Relaxed structures from a DFT study of the (10-12)[1-210] symmetric tilt grain boundary in AlB2-type TiB2

They can include metastable forms and reference structures, such as a clean host or a free molecule. Learned potentials proposed many of the starting structures, and made any amorphous part.

One form of the boundary (72 B and 36 Ti atoms), relaxed in r2SCAN:
108
Lattice="6.0496 0 0 3.0248 6.1506 0 0 0 25.1225" pbc="T T T"
Ti 2.267 4.193 0.038
Ti 5.294 4.192 0.034
B 2.269 1.855 0.496
B 5.293 1.858 0.49
B 3.778 2.6 0.953
B 6.809 2.6 0.952
Ti 0.754 0.279 1.428
Ti 3.784 0.28 1.426
B 3.781 4.09 1.856
B 6.806 4.09 1.856
B 5.294 4.836 2.314
B 8.318 4.833 2.326
Ti 2.269 2.488 2.808
Ti 5.293 2.475 2.769
B 2.269 0.162 3.248
B 5.294 0.177 3.291
B 0.777 0.906 3.751
B 3.76 0.905 3.75
Ti 3.757 4.747 4.075
Ti 6.83 4.747 4.075
B 3.728 2.402 4.662
B 6.859 2.402 4.662
B 5.294 3.208 4.798
Ti 2.269 0.729 5.632
Ti 5.294 0.973 5.632
B 2.269 3.157 5.632
B 5.294 4.658 5.632
B 5.294 3.208 6.466
B 3.728 2.402 6.602
B 6.859 2.402 6.602
Ti 3.757 4.747 7.188
Ti 6.83 4.747 7.189
B 0.777 0.906 7.513
B 3.76 0.905 7.513
B 2.269 0.162 8.016
B 5.294 0.177 7.973
Ti 2.269 2.488 8.456
Ti 5.293 2.475 8.495
B 8.318 4.833 8.937
B 5.294 4.836 8.95
B 3.781 4.09 9.407
B 6.806 4.09 9.408
Ti 0.754 0.279 9.836
Ti 3.784 0.28 9.838
B 3.778 2.6 10.311
B 6.809 2.6 10.312
B 2.269 1.855 10.768
B 5.293 1.858 10.774
Ti 2.267 4.193 11.225
Ti 5.294 4.192 11.23
B 2.268 0.371 11.684
B 5.294 0.371 11.682
B 3.781 5.78 12.142
B 6.806 5.78 12.141
Ti 3.78 1.959 12.595
Ti 6.807 1.958 12.6
B 3.781 4.293 13.051
B 6.806 4.295 13.057
B 2.266 3.551 13.513
B 5.296 3.551 13.514
Ti 5.291 5.871 13.987
Ti 8.32 5.871 13.989
B 2.268 2.061 14.417
B 5.294 2.061 14.418
B 0.756 1.317 14.888
B 3.781 1.314 14.875
Ti 3.781 3.676 15.33
Ti 6.806 3.663 15.369
B 6.806 5.988 15.809
B 3.781 5.973 15.852
B 5.314 5.245 16.312
B 8.297 5.244 16.312
Ti 2.244 1.404 16.636
Ti 5.317 1.403 16.637
B 2.215 3.749 17.223
B 5.346 3.749 17.223
B 3.781 2.943 17.359
B 3.78 1.493 18.193
B 6.805 2.994 18.193
Ti 3.78 5.177 18.193
Ti 6.806 5.422 18.193
B 3.781 2.943 19.027
B 2.215 3.749 19.163
B 5.346 3.749 19.163
Ti 2.244 1.404 19.75
Ti 5.317 1.403 19.75
B 5.314 5.245 20.074
B 8.297 5.244 20.074
B 3.781 5.973 20.534
B 6.806 5.988 20.577
Ti 6.806 3.663 21.017
Ti 3.781 3.676 21.056
B 0.756 1.317 21.498
B 3.781 1.314 21.511
B 2.268 2.061 21.969
B 5.294 2.061 21.969
Ti 5.291 5.871 22.399
Ti 8.32 5.871 22.397
B 2.266 3.551 22.873
B 5.296 3.551 22.872
B 3.781 4.293 23.335
B 6.806 4.295 23.329
Ti 3.78 1.959 23.791
Ti 6.807 1.958 23.786
B 3.781 5.78 24.244
B 6.806 5.78 24.245
B 2.268 0.371 24.703
B 5.294 0.371 24.704

One form of the boundary (TiB2), relaxed in r2SCAN:
{"group": "Pmn2_1", "cell": {"a": 3.025, "b": 6.151, "c": 25.048}, "sites": [["B", "2a", 0, 0.0033, 0.5013], ["B", "2a", 0, 0.0374, 0.6491], ["B", "2a", 0, 0.0818, 0.1666], ["B", "2a", 0, 0.1484, 0.8761], ["B", "2a", 0, 0.2087, 0.3143], ["B", "2a", 0, 0.2771, 0.6115], ["B", "2a", 0, 0.3263, 0.1995], ["B", "2a", 0, 0.355, 0.7616], ["B", "2a", 0, 0.36, 0.0562], ["B", "2a", 0, 0.4622, 0.2706], ["B", "2a", 0, 0.4858, 0.4287], ["B", "2a", 0, 0.5516, 0.7153], ["B", "2a", 0, 0.6021, 0.0933], ["B", "2a", 0, 0.6347, 0.9464], ["B", "2a", 0, 0.7268, 0.3933], ["B", "2a", 0, 0.7618, 0.538], ["B", "2a", 0, 0.8756, 0.9833], ["B", "2a", 0, 0.9088, 0.8354], ["Ti", "2a", 0, 0.1114, 0.4092], ["Ti", "2a", 0, 0.2554, 0.9655], ["Ti", "2a", 0, 0.3815, 0.52], ["Ti", "2a", 0, 0.5297, 0.8537], ["Ti", "2a", 0, 0.6578, 0.6286], ["Ti", "2a", 0, 0.7065, 0.1856], ["Ti", "2a", 0, 0.8285, 0.3076], ["Ti", "2a", 0, 0.9124, 0.7398], ["Ti", "2a", 0, 0.9798, 0.0749]]}

One form of the boundary (TiB2), relaxed in r2SCAN:
{"group": "Pbam", "cell": {"a": 6.151, "b": 25.163, "c": 3.025}, "sites": [["B", "4g", 0.015, 0.4266, 0], ["B", "4g", 0.0347, 0.1434, 0], ["B", "4g", 0.2077, 0.8252, 0], ["B", "4g", 0.2209, 0.2613, 0], ["B", "4g", 0.243, 0.9637, 0], ["B", "4h", 0.1041, 0.5918, 0.5], ["B", "4h", 0.1208, 0.9819, 0.5], ["B", "4h", 0.1574, 0.1284, 0.5], ["B", "4h", 0.163, 0.3013, 0.5], ["Ti", "2d", 0, 0.5, 0.5], ["Ti", "4g", 0.0921, 0.6681, 0], ["Ti", "4g", 0.1383, 0.0545, 0], ["Ti", "4h", 0.0204, 0.217, 0.5], ["Ti", "4h", 0.2264, 0.8921, 0.5]]}

One form of the boundary (TiB2), relaxed in r2SCAN:
{"group": "Pmmn", "origin": 2, "cell": {"a": 3.025, "b": 24.835, "c": 6.151}, "sites": [["B", "2b", 0.25, 0.75, 0.7202], ["B", "2b", 0.25, 0.75, 0.9904], ["B", "4e", 0.25, 0.0653, 0.9225], ["B", "4e", 0.25, 0.1002, 0.1653], ["B", "4e", 0.25, 0.1758, 0.6457], ["B", "4e", 0.25, 0.2144, 0.8821], ["B", "4e", 0.25, 0.5096, 0.4396], ["B", "4e", 0.25, 0.5463, 0.197], ["B", "4e", 0.25, 0.6191, 0.7145], ["B", "4e", 0.25, 0.655, 0.4698], ["Ti", "2b", 0.25, 0.75, 0.3713], ["Ti", "4e", 0.25, 0.0828, 0.545], ["Ti", "4e", 0.25, 0.1906, 0.2726], ["Ti", "4e", 0.25, 0.5272, 0.819], ["Ti", "4e", 0.25, 0.6406, 0.0943]]}

The cleaved cell (36 B and 18 Ti atoms, net moment 1 μB), relaxed in r2SCAN:
54
Lattice="3.0248 0 0 0 6.1506 0 0 0 38.0478" pbc="T T F"
B 2.27 3.646 6.979
B 0.757 2.891 7.277
Ti 0.757 5.109 7.653
B 0.757 1.33 8.069
B 2.27 0.581 8.498
Ti 2.27 2.871 9.063
B 2.27 5.248 9.468
B 0.757 4.495 9.937
Ti 0.757 0.671 10.389
B 0.757 3.002 10.862
B 2.27 2.255 11.315
Ti 2.27 4.595 11.773
B 2.27 0.768 12.23
B 0.757 0.027 12.686
Ti 0.757 2.355 13.151
B 0.757 4.691 13.599
B 2.27 3.943 14.056
Ti 2.27 0.129 14.522
B 2.27 2.452 14.984
B 0.757 1.711 15.441
Ti 0.757 4.052 15.869
B 0.757 0.236 16.381
B 2.27 5.653 16.821
Ti 2.27 1.809 17.298
B 2.27 4.147 17.642
B 0.757 3.398 18.04
Ti 0.757 5.615 18.653
B 0.757 2.19 19.202
B 2.27 3.317 19.426
Ti 2.27 1.064 20.353
B 2.27 4.876 20.521
B 0.757 5.598 21.049
Ti 0.757 3.269 21.508
B 0.757 0.922 22.068
B 2.27 1.69 22.5
Ti 2.27 5.476 22.898
B 2.27 3.171 23.389
B 0.757 3.912 23.833
Ti 0.757 1.579 24.307
B 0.757 5.396 24.758
B 2.27 6.139 25.21
Ti 2.27 3.814 25.671
B 2.27 1.474 26.133
B 0.757 2.221 26.582
Ti 0.757 6.033 27.061
B 0.757 3.698 27.512
B 2.27 4.444 27.97
Ti 2.27 2.108 28.401
B 2.27 5.932 28.905
B 0.757 0.534 29.369
Ti 0.757 4.328 29.78
B 0.757 2.072 30.372
B 2.27 2.787 30.627
Ti 2.27 0.495 31.068
